Relaxed structures: YLu2TaO7

One point defect at a time was put into YLu2TaO7: Y vacancy; Lu-on-Y antisite. The perfect cell has 44 atoms. Its lattice was held, and the atoms relaxed.

YLu2TaO7 (Cmcm), relaxed in r2SCAN:
{"group": "Cmcm", "cell": {"a": 7.335, "b": 10.344, "c": 7.399}, "sites": [["Lu", "8g", 0.2323, 0.2665, 0.75], ["O", "4c", 0, 0.1327, 0.25], ["O", "4c", 0, 0.1403, 0.75], ["O", "4c", 0, 0.4301, 0.75], ["O", "16h", 0.198, 0.3739, 0.0342], ["Ta", "4b", 0, 0.5, 0], ["Y", "4a", 0, 0, 0]]}

A neutral Y vacancy in YLu2TaO7 (Cmcm), 44-atom cell, spin-polarized, relaxed in r2SCAN:
{"group": "C2/m", "cell": {"a": 18.054, "b": 7.335, "c": 10.344, "beta": 124.96}, "sites": [["Lu", "8j", 0.1211, 0.2373, 0.393], ["Lu", "8j", 0.1259, 0.2618, 0.8949], ["O", "4i", 0.1218, 0, 0.2671], ["O", "4i", 0.1245, 0.5, 0.0544], ["O", "4i", 0.1251, 0, 0.9968], ["O", "4i", 0.1254, 0, 0.5546], ["O", "4i", 0.1382, 0.5, 0.784], ["O", "4i", 0.1396, 0.5, 0.4924], ["O", "8j", 0.017, 0.3013, 0.1426], ["O", "8j", 0.0215, 0.1846, 0.6544], ["O", "8j", 0.2301, 0.2991, 0.3543], ["O", "8j", 0.2329, 0.1938, 0.8609], ["Ta", "2b", 0, 0.5, 0], ["Ta", "2c", 0, 0, 0.5], ["Ta", "4i", 0.2494, 0.5, 0.2511], ["Y", "2a", 0, 0, 0], ["Y", "4i", 0.2472, 0, 0.2604]]}

A neutral Y vacancy in YLu2TaO7 (Cmcm), 44-atom cell, spin-polarized, relaxed in PBEsol (doubtful):
{"group": "C2/m", "cell": {"a": 17.992, "b": 7.293, "c": 10.301, "beta": 124.93}, "sites": [["Lu", "8j", 0.1217, 0.2367, 0.3933], ["Lu", "8j", 0.1263, 0.2659, 0.8946], ["O", "4i", 0.1226, 0, 0.2661], ["O", "4i", 0.1247, 0.5, 0.0547], ["O", "4i", 0.125, 0, 0.9953], ["O", "4i", 0.1254, 0, 0.5532], ["O", "4i", 0.1406, 0.5, 0.4916], ["O", "4i", 0.1407, 0.5, 0.7899], ["O", "8j", 0.0173, 0.2999, 0.143], ["O", "8j", 0.0213, 0.1846, 0.6549], ["O", "8j", 0.2303, 0.2982, 0.3554], ["O", "8j", 0.2323, 0.1951, 0.8594], ["Ta", "2b", 0, 0.5, 0], ["Ta", "2c", 0, 0, 0.5], ["Ta", "4i", 0.2494, 0.5, 0.2522], ["Y", "2a", 0, 0, 0], ["Y", "4i", 0.2498, 0, 0.2563]]}

A neutral Lu-on-Y antisite in YLu2TaO7 (Cmcm), 44-atom cell, relaxed in r2SCAN:
{"group": "C2/m", "cell": {"a": 18.054, "b": 7.335, "c": 10.344, "beta": 124.96}, "sites": [["Lu", "2d", 0, 0.5, 0.5], ["Lu", "8j", 0.1246, 0.2678, 0.8907], ["Lu", "8j", 0.1247, 0.2325, 0.3917], ["O", "4i", 0.1229, 0.5, 0.492], ["O", "4i", 0.123, 0.5, 0.7621], ["O", "4i", 0.125, 0.5, 0.0546], ["O", "4i", 0.1251, 0, 0.5554], ["O", "4i", 0.1251, 0, 0.9922], ["O", "4i", 0.1252, 0, 0.2658], ["O", "8j", 0.0169, 0.1983, 0.6427], ["O", "8j", 0.0172, 0.302, 0.1431], ["O", "8j", 0.2328, 0.1986, 0.8587], ["O", "8j", 0.2329, 0.3023, 0.3591], ["Ta", "2b", 0, 0.5, 0], ["Ta", "2c", 0, 0, 0.5], ["Ta", "4i", 0.2499, 0.5, 0.25], ["Y", "2a", 0, 0, 0], ["Y", "4i", 0.2495, 0.5, 0.7498]]}

A neutral Lu-on-Y antisite in YLu2TaO7 (Cmcm), 44-atom cell, relaxed in PBEsol:
{"group": "C2/m", "cell": {"a": 17.992, "b": 7.293, "c": 10.301, "beta": 124.93}, "sites": [["Lu", "2d", 0, 0.5, 0.5], ["Lu", "8j", 0.1247, 0.2683, 0.8914], ["Lu", "8j", 0.1247, 0.232, 0.3922], ["O", "4i", 0.1231, 0.5, 0.4922], ["O", "4i", 0.1232, 0.5, 0.7616], ["O", "4i", 0.125, 0.5, 0.0533], ["O", "4i", 0.1251, 0, 0.554], ["O", "4i", 0.1251, 0, 0.9925], ["O", "4i", 0.1252, 0, 0.2648], ["O", "8j", 0.0171, 0.1995, 0.643], ["O", "8j", 0.0173, 0.3007, 0.1434], ["O", "8j", 0.2327, 0.1998, 0.8588], ["O", "8j", 0.2328, 0.3009, 0.3592], ["Ta", "2b", 0, 0.5, 0], ["Ta", "2c", 0, 0, 0.5], ["Ta", "4i", 0.2499, 0.5, 0.25], ["Y", "2a", 0, 0, 0], ["Y", "4i", 0.2496, 0.5, 0.7498]]}
